Relaxed structures: R-3c LaAlO3(10-14) on Immm Na2PtO2(001)

1 cell of LaAlO3(10-14) on 3 of Na2PtO2(001), with [1-210] along [110]; the film is strained by +4.0% and +1.6% in the plane and −1.1% along its normal. The learned potential PET-MAD placed the film on the substrate, for up to three pairs of terminations. DFT then relaxed up to 6 Å on each side of the interface, with the rest of the substrate held and the rest of the film rigid, and the same atoms of each slab alone.

The interface (14 Al, 14 La, 24 Na, 66 O and 12 Pt atoms), relaxed in r2SCAN+rVV10:
130
Lattice="3.1359 4.5388 0 -6.2719 4.5388 0 0 0 50.4" pbc="T T F"
Na -0.001 0.01 6.91
Na -3.137 4.548 6.91
Na -0.001 4.549 6.91
O -3.131 2.278 7.08
O 0.005 2.278 7.08
O -3.131 6.817 7.08
Pt -1.564 2.269 8.38
Pt -4.7 6.808 8.38
Pt -1.564 6.808 8.38
O -3.131 2.271 9.713
O 0.005 2.271 9.713
O -3.131 6.81 9.713
Na -3.139 4.54 10.098
Na -0.003 4.54 10.098
Na 3.133 4.54 10.098
Na -1.562 2.269 11.446
Na -4.698 6.808 11.446
Na -1.562 6.808 11.446
O -4.704 4.539 11.8
O -1.568 4.539 11.8
O 1.568 4.539 11.8
Pt 0 0 13.125
Pt -3.136 4.539 13.125
Pt 0 4.539 13.125
O -4.704 4.539 14.45
O -1.568 4.539 14.45
O 1.568 4.539 14.45
Na -1.568 2.269 14.771
Na 1.568 2.269 14.771
Na -1.568 6.808 14.771
Na 0 0 16.155
Na -3.136 4.539 16.155
Na 0 4.539 16.155
O -3.136 2.269 16.476
O 0 2.269 16.476
O -3.136 6.808 16.476
Pt -1.568 2.269 17.8
Pt 1.568 2.269 17.8
Pt -1.568 6.808 17.8
O -3.135 2.269 19.116
O 0.002 2.274 19.119
O -3.139 6.811 19.116
Na -6.267 4.544 19.475
Na -3.139 4.542 19.478
Na 0.015 4.537 19.487
Na -1.577 2.276 20.805
Na -1.577 6.809 20.783
Na 1.568 2.271 20.86
O -4.708 4.533 21.188
O -1.555 4.537 21.2
O 1.591 4.553 21.211
Pt 0.013 0.019 22.538
Pt -3.12 4.552 22.522
Pt 0.02 4.558 22.547
Na -1.373 6.791 23.698
Na -1.14 2.303 23.787
O -1.59 4.517 23.827
O -4.692 4.598 23.857
O 1.586 4.607 23.864
Na -4.422 6.884 24.113
O 0.164 2.181 25.638
O -0.909 6.986 25.753
La -5.069 4.542 26.358
O -3.542 6.762 26.479
La -1.957 2.256 26.735
Al 1.046 3.293 26.771
Al -1.845 5.817 26.779
O -0.366 4.587 26.858
O -2.879 4.436 27.68
O 2.149 4.594 27.662
O 0.495 2.412 28.25
O -1.385 6.71 28.286
O -2.023 2.187 29.245
Al -0.362 1.117 29.304
Al -3.589 3.425 29.307
La -3.552 6.784 29.324
La -0.391 4.54 29.354
O -5.047 4.634 29.379
O 1.916 4.369 30.461
O -2.595 4.608 30.47
O 0.189 2.205 30.798
O -1.151 6.998 30.813
La -1.989 2.274 31.966
Al 1.156 3.409 31.962
La -5.109 4.548 31.958
O -0.309 4.69 31.964
Al -1.98 5.679 31.962
O -3.651 6.667 31.958
O -2.731 4.387 33.179
O 2.096 4.564 33.182
O 0.335 2.434 33.386
O -1.357 6.797 33.385
Al -0.418 1.144 34.603
O -2.089 2.132 34.599
Al -3.554 3.413 34.603
La -0.411 4.553 34.599
O -5.019 4.694 34.604
La -3.563 6.817 34.606
O 1.967 4.391 35.82
O -2.613 4.568 35.822
O 0.205 2.262 36.026
O -1.239 6.978 36.026
La -2.001 2.283 37.247
Al 1.144 3.417 37.244
La -5.121 4.557 37.24
O -0.321 4.699 37.245
Al -1.992 5.687 37.243
O -3.663 6.675 37.24
O -2.797 4.347 38.387
O 2.099 4.646 38.389
O 0.367 2.467 38.727
O -1.368 6.753 38.723
Al -0.431 1.149 39.882
O -2.065 2.188 39.909
Al -3.564 3.42 39.888
La -0.419 4.573 39.864
O -5.067 4.663 39.898
La -3.578 6.815 39.886
O 1.883 4.376 40.922
O -2.636 4.662 40.918
O 0.22 2.228 41.509
O -1.193 6.979 41.49
Al 1.265 3.607 42.432
Al -2.119 5.5 42.427
O -0.39 4.652 42.494
O -3.624 6.759 42.513
La -2.031 2.271 42.591
La -5.129 4.594 42.583
O -2.947 4.268 43.49
O 2.131 4.803 43.5

The strained slab of R-3c LaAlO3(10-14) alone (14 Al, 14 La and 42 O atoms), relaxed in r2SCAN+rVV10:
70
Lattice="3.1359 4.5388 0 -6.2719 4.5388 0 0 0 32" pbc="T T F"
O 0.176 2.021 7.102
O -1.023 7.088 7.109
La -1.975 2.247 8.002
La -5.089 4.547 8
O -0.366 4.59 8.083
O -3.574 6.738 8.103
Al 1.035 3.216 8.166
Al -1.853 5.864 8.168
O -2.794 4.392 9.099
O 2.069 4.611 9.084
O 0.425 2.452 9.677
O -1.335 6.693 9.68
Al -0.407 1.142 10.714
O -2.04 2.173 10.691
Al -3.547 3.406 10.708
La -0.394 4.549 10.712
O -5.051 4.634 10.678
La -3.55 6.795 10.733
O 1.927 4.36 11.865
O -2.606 4.619 11.868
O 0.199 2.182 12.208
O -1.177 7.022 12.208
La -1.991 2.278 13.362
Al 1.153 3.412 13.359
La -5.111 4.552 13.355
O -0.312 4.694 13.36
Al -1.982 5.682 13.359
O -3.653 6.67 13.355
O -2.733 4.391 14.576
O 2.094 4.568 14.578
O 0.333 2.438 14.782
O -1.36 6.8 14.781
Al -0.42 1.148 15.999
O -2.091 2.136 15.996
Al -3.556 3.417 15.999
La -0.414 4.557 15.995
O -5.021 4.698 16.001
La -3.565 6.821 16.003
O 1.965 4.395 17.217
O -2.616 4.572 17.219
O 0.202 2.266 17.422
O -1.241 6.981 17.423
La -2.003 2.287 18.644
Al 1.142 3.421 18.64
La -5.123 4.561 18.636
O -0.323 4.703 18.642
Al -1.994 5.691 18.64
O -3.665 6.679 18.636
O -2.799 4.351 19.784
O 2.097 4.65 19.785
O 0.365 2.471 20.124
O -1.371 6.757 20.119
Al -0.433 1.153 21.278
O -2.067 2.192 21.305
Al -3.566 3.424 21.284
La -0.422 4.577 21.26
O -5.069 4.667 21.295
La -3.58 6.819 21.282
O 1.881 4.38 22.319
O -2.638 4.666 22.314
O 0.218 2.232 22.905
O -1.196 6.983 22.886
Al 1.263 3.61 23.828
Al -2.121 5.504 23.824
O -0.392 4.656 23.891
O -3.626 6.763 23.91
La -2.033 2.275 23.987
La -5.131 4.598 23.98
O -2.949 4.272 24.887
O 2.129 4.807 24.896

The interface (14 Al, 14 La, 24 Na, 66 O and 12 Pt atoms), relaxed in r2SCAN+rVV10:
130
Lattice="3.1359 4.5388 0 -6.2719 4.5388 0 0 0 50.4" pbc="T T F"
Na -0.001 0.01 6.889
Na -3.137 4.548 6.889
Na -0.001 4.549 6.889
O -3.131 2.278 7.059
O 0.005 2.278 7.059
O -3.131 6.817 7.059
Pt -1.564 2.269 8.359
Pt -4.7 6.808 8.359
Pt -1.564 6.808 8.359
O -3.131 2.271 9.691
O 0.005 2.271 9.691
O -3.131 6.81 9.691
Na -3.139 4.54 10.077
Na -0.003 4.54 10.077
Na 3.133 4.54 10.077
Na -1.562 2.269 11.425
Na -4.698 6.808 11.425
Na -1.562 6.808 11.425
O -4.704 4.539 11.779
O -1.568 4.539 11.779
O 1.568 4.539 11.779
Pt 0 0 13.104
Pt -3.136 4.539 13.104
Pt 0 4.539 13.104
O -4.704 4.539 14.428
O -1.568 4.539 14.428
O 1.568 4.539 14.428
Na -1.568 2.269 14.75
Na 1.568 2.269 14.75
Na -1.568 6.808 14.75
Na 0 0 16.134
Na -3.136 4.539 16.134
Na 0 4.539 16.134
O -3.136 2.269 16.455
O 0 2.269 16.455
O -3.136 6.808 16.455
Pt -1.568 2.269 17.779
Pt 1.568 2.269 17.779
Pt -1.568 6.808 17.779
O 0.001 2.272 19.099
O -3.14 6.809 19.096
O 0 6.806 19.096
Na -0.003 0.003 19.454
Na -3.147 4.54 19.456
Na 0.007 4.535 19.467
Na -1.578 2.274 20.784
Na 1.565 2.268 20.835
Na -1.578 6.807 20.761
O -4.717 4.531 21.169
O -1.565 4.535 21.182
O 1.582 4.549 21.194
Pt 0.004 0.012 22.519
Pt -3.129 4.544 22.503
Pt 0.01 4.55 22.529
Na -1.395 6.784 23.674
Na -1.182 2.288 23.769
O -1.599 4.509 23.809
O -4.699 4.582 23.838
O 1.576 4.592 23.841
Na -4.435 6.873 24.062
O 0.18 2.147 25.587
O -0.842 6.961 25.707
La -5.102 4.53 26.324
O -3.469 6.898 26.401
La -1.932 2.305 26.728
Al 1.062 3.269 26.727
Al -1.817 5.818 26.731
O -0.44 4.474 26.838
O -2.956 4.544 27.68
O 2.05 4.62 27.715
O 0.617 2.267 28.148
O -1.272 6.672 28.214
O -1.867 2.404 29.219
Al -0.308 1.133 29.285
Al -3.576 3.402 29.293
La -0.378 4.553 29.345
La -3.506 6.819 29.295
O -5.17 4.41 29.397
O -2.772 4.64 30.555
O 1.857 4.608 30.574
O 0.47 2.2 30.656
O -0.992 6.758 30.68
La -1.93 2.282 31.943
Al 1.199 3.412 31.947
O -0.472 4.4 31.943
Al -1.937 5.681 31.947
O -3.402 6.963 31.949
La -5.082 4.546 31.951
O 0.448 2.12 33.165
O -0.996 6.836 33.167
O 1.822 4.53 33.37
O -2.757 4.707 33.371
Al -0.375 1.146 34.588
O -1.84 2.428 34.59
Al -3.511 3.416 34.588
O -5.182 4.404 34.584
La -0.384 4.551 34.592
La -3.504 6.825 34.584
O 0.566 2.302 35.808
O -1.126 6.663 35.805
O -2.888 4.534 36.011
O 1.941 4.711 36.012
La -1.942 2.291 37.225
Al 1.187 3.421 37.229
O -0.484 4.409 37.225
La -5.093 4.555 37.232
Al -1.949 5.69 37.229
O -3.414 6.971 37.23
O -2.85 4.579 38.493
O 1.902 4.675 38.489
O 0.515 2.246 38.594
O -1.087 6.723 38.597
Al -0.396 1.127 39.876
O -1.86 2.407 39.898
Al -3.498 3.442 39.869
O -5.167 4.411 39.879
La -0.394 4.564 39.86
La -3.523 6.833 39.876
O 1.825 4.479 40.964
O -2.733 4.721 40.971
O 0.427 2.135 41.427
O -1.029 6.832 41.452
Al 1.319 3.617 42.447
Al -2.083 5.488 42.449
O -0.43 4.43 42.511
O -3.446 6.903 42.537
La -1.905 2.3 42.573
La -5.084 4.513 42.57
O -2.957 4.285 43.516
O 2.144 4.863 43.506

The strained slab of R-3c LaAlO3(10-14) alone (14 Al, 14 La and 42 O atoms), relaxed in r2SCAN+rVV10:
70
Lattice="3.1359 4.5388 0 -6.2719 4.5388 0 0 0 32" pbc="T T F"
O 0.219 1.977 7.079
O -0.956 7.082 7.07
La -1.961 2.317 8.002
La -5.131 4.541 8.001
O -0.451 4.478 8.05
Al 1.047 3.213 8.136
Al -1.822 5.886 8.133
O -3.481 6.929 8.071
O -2.873 4.532 9.122
O 1.948 4.694 9.147
O 0.545 2.354 9.617
O -1.177 6.648 9.611
Al -0.369 1.17 10.707
O -1.87 2.423 10.694
Al -3.543 3.388 10.714
O -5.18 4.421 10.68
La -0.388 4.548 10.709
La -3.516 6.819 10.726
O -2.816 4.65 11.979
O 1.854 4.588 11.982
O 0.478 2.156 12.091
O -1.044 6.781 12.087
La -1.946 2.284 13.356
Al 1.183 3.414 13.36
O -0.488 4.402 13.356
La -5.098 4.548 13.363
Al -1.953 5.683 13.36
O -3.418 6.965 13.361
O 0.432 2.122 14.577
O -1.012 6.838 14.579
O 1.806 4.532 14.783
O -2.774 4.709 14.783
Al -0.391 1.148 16
O -1.856 2.43 16.002
Al -3.527 3.418 16
O -5.198 4.406 15.996
La -0.4 4.553 16.004
La -3.52 6.827 15.996
O 0.55 2.304 17.22
O -1.142 6.665 17.218
O -2.904 4.536 17.423
O 1.924 4.713 17.424
La -1.958 2.292 18.637
Al 1.171 3.423 18.641
O -0.5 4.411 18.637
La -5.11 4.557 18.645
Al -1.965 5.692 18.641
O -3.43 6.973 18.643
O -2.866 4.581 19.905
O 1.886 4.677 19.901
O 0.499 2.248 20.006
O -1.103 6.724 20.01
Al -0.412 1.129 21.288
O -1.876 2.409 21.31
Al -3.514 3.444 21.281
O -5.183 4.413 21.291
La -0.41 4.566 21.272
La -3.539 6.835 21.288
O 1.809 4.481 22.376
O -2.749 4.723 22.383
O 0.411 2.137 22.839
O -1.045 6.834 22.864
Al 1.303 3.619 23.859
O -0.447 4.432 23.923
Al -2.099 5.49 23.862
O -3.462 6.905 23.949
La -1.921 2.302 23.985
La -5.1 4.515 23.982
O -2.973 4.287 24.928
O 2.128 4.865 24.918

The interface (14 Al, 14 La, 24 Na, 66 O and 12 Pt atoms), relaxed in r2SCAN+rVV10:
130
Lattice="3.1359 4.5388 0 -6.2719 4.5388 0 0 0 50.4" pbc="T T F"
Na -0.001 0.01 6.859
Na -3.137 4.548 6.859
Na -0.001 4.549 6.859
O -3.131 2.278 7.029
O 0.005 2.278 7.029
O -3.131 6.817 7.029
Pt -1.564 2.269 8.33
Pt -4.7 6.808 8.33
Pt -1.564 6.808 8.33
O -3.131 2.271 9.662
O 0.005 2.271 9.662
O -3.131 6.81 9.662
Na -3.139 4.54 10.047
Na -0.003 4.54 10.047
Na 3.133 4.54 10.047
Na -1.562 2.269 11.395
Na -4.698 6.808 11.395
Na -1.562 6.808 11.395
O -4.704 4.539 11.75
O -1.568 4.539 11.75
O 1.568 4.539 11.75
Pt 0 0 13.074
Pt -3.136 4.539 13.074
Pt 0 4.539 13.074
O -4.704 4.539 14.399
O -1.568 4.539 14.399
O 1.568 4.539 14.399
Na -1.568 2.269 14.72
Na 1.568 2.269 14.72
Na -1.568 6.808 14.72
Na 0 0 16.104
Na -3.136 4.539 16.104
Na 0 4.539 16.104
O -3.136 2.269 16.425
O 0 2.269 16.425
O -3.136 6.808 16.425
Pt -1.568 2.269 17.75
Pt 1.568 2.269 17.75
Pt -1.568 6.808 17.75
O -3.133 2.274 19.064
O 0.001 2.268 19.07
O -3.138 6.808 19.067
Na -3.134 4.542 19.407
Na -0.007 4.542 19.41
Na 3.118 4.537 19.411
Na -1.567 2.287 20.777
Na -4.704 6.799 20.788
Na -1.549 6.799 20.753
O -4.705 4.486 21.117
O 1.526 4.554 21.129
O -1.565 4.58 21.151
Pt -3.165 9.028 22.439
Pt -3.164 4.508 22.456
Pt 0.001 4.574 22.488
O -4.737 4.338 23.723
O 1.588 4.508 23.806
O -1.569 4.671 23.779
Na -2.243 6.791 23.814
Na 1.193 1.996 24.032
Na -1.743 2.385 23.955
O -0.147 2.898 25.534
O -3.319 5.806 25.693
La -1.086 5.006 26.147
O -2.63 3.271 26.557
Al -4.097 4.423 26.746
Al -0.836 1.917 26.812
O -5.829 5.112 26.758
La -4.114 7.649 26.8
O 1.118 5.379 27.703
O -1.757 7.437 27.788
O -0.218 2.956 28.118
O -3.566 5.315 28.238
La -2.641 3.043 29.205
O 2.21 3.291 29.274
Al 0.48 4.215 29.322
Al -2.533 6.47 29.281
O -1.119 5.21 29.388
La -5.703 5.349 29.431
O -1.643 7.685 30.497
O -0.102 2.99 30.643
O 1.234 5.446 30.593
O -3.414 5.589 30.778
O 0.442 0.685 31.951
Al -1.023 1.966 31.955
La 2.12 3.106 31.951
O -2.488 3.248 31.957
Al -4.159 4.236 31.955
La -1.032 5.37 31.959
O -0.082 3.121 33.175
O -1.773 7.483 33.172
O -3.536 5.354 33.378
O 1.293 5.531 33.379
La 0.53 0.836 34.6
La -2.59 3.11 34.592
O 2.21 3.252 34.597
Al 0.539 4.24 34.596
O -1.132 5.228 34.592
Al -2.597 6.509 34.596
O -0.211 2.949 35.813
O -1.656 7.664 35.815
O 1.162 5.358 36.019
O -3.417 5.535 36.02
O 0.43 0.694 37.233
Al -1.035 1.975 37.237
La 2.108 3.115 37.233
O -2.5 3.256 37.238
Al -4.171 4.245 37.236
La -1.044 5.379 37.24
O -0.069 3.188 38.388
O -3.483 5.442 38.543
O -1.73 7.566 38.552
O 1.297 5.573 38.706
La 0.518 0.793 39.837
La -2.652 3.099 39.895
O 2.204 3.276 39.867
Al 0.533 4.245 39.879
O -1.115 5.259 39.909
Al -2.615 6.505 39.882
O -0.242 2.895 40.936
O -3.552 5.411 41.037
O -1.783 7.562 41.342
O 1.171 5.32 41.468
Al -0.927 2.073 42.403
Al -4.104 4.416 42.434
La 2.062 3.019 42.548
O -2.571 3.192 42.452
O 0.424 0.67 42.554
La -1.124 5.218 42.615
O -0.068 3.283 43.481
O -3.245 5.624 43.542

The strained slab of R-3c LaAlO3(10-14) alone (14 Al, 14 La and 42 O atoms), relaxed in r2SCAN+rVV10:
70
Lattice="3.1359 4.5388 0 -6.2719 4.5388 0 0 0 32" pbc="T T F"
O -0.024 3.28 7.05
O -3.229 5.591 7.123
O 0.436 0.653 8.043
La -1.078 5.214 7.965
La -4.174 7.559 8.035
O -2.522 3.162 8.13
Al -0.876 2.088 8.156
Al -4.086 4.38 8.191
O -1.787 7.465 9.131
O 1.232 5.376 9.22
O -0.149 2.942 9.556
O -3.567 5.306 9.658
La -2.58 3.044 10.687
O 2.243 3.263 10.711
Al 0.548 4.212 10.712
O -1.099 5.237 10.681
Al -2.575 6.503 10.71
La 0.518 0.811 10.767
O -1.615 7.681 11.89
O -0.13 3.014 12.046
O 1.229 5.433 12.029
O -3.362 5.578 12.202
O 0.452 0.685 13.358
Al -1.013 1.966 13.362
La 2.13 3.105 13.358
O -2.478 3.247 13.364
Al -4.149 4.236 13.362
La -1.022 5.37 13.366
O -0.072 3.121 14.582
O -1.764 7.483 14.579
O -3.526 5.354 14.785
O 1.302 5.53 14.786
La 0.54 0.835 16.007
La -2.58 3.11 15.999
O 2.22 3.252 16.004
Al 0.549 4.24 16.003
O -1.122 5.228 15.999
Al -2.587 6.509 16.003
O -0.202 2.948 17.22
O -1.646 7.664 17.223
O 1.172 5.358 17.426
O -3.408 5.535 17.427
O 0.44 0.693 18.64
Al -1.025 1.974 18.644
La 2.118 3.114 18.64
O -2.49 3.256 18.645
Al -4.161 4.244 18.643
La -1.034 5.379 18.647
O -0.059 3.187 19.795
O -3.473 5.442 19.95
O -1.72 7.565 19.959
O 1.307 5.572 20.113
La 0.528 0.793 21.244
La -2.642 3.099 21.302
O 2.214 3.276 21.274
Al 0.542 4.244 21.286
O -1.106 5.259 21.316
Al -2.605 6.505 21.29
O -0.232 2.894 22.343
O -3.542 5.41 22.444
O -1.774 7.561 22.749
O 1.181 5.319 22.875
Al -0.917 2.073 23.81
Al -4.094 4.415 23.84
O -2.561 3.191 23.86
O 0.434 0.67 23.961
La 2.072 3.019 23.955
La -1.115 5.217 24.022
O -0.059 3.282 24.888
O -3.235 5.624 24.949
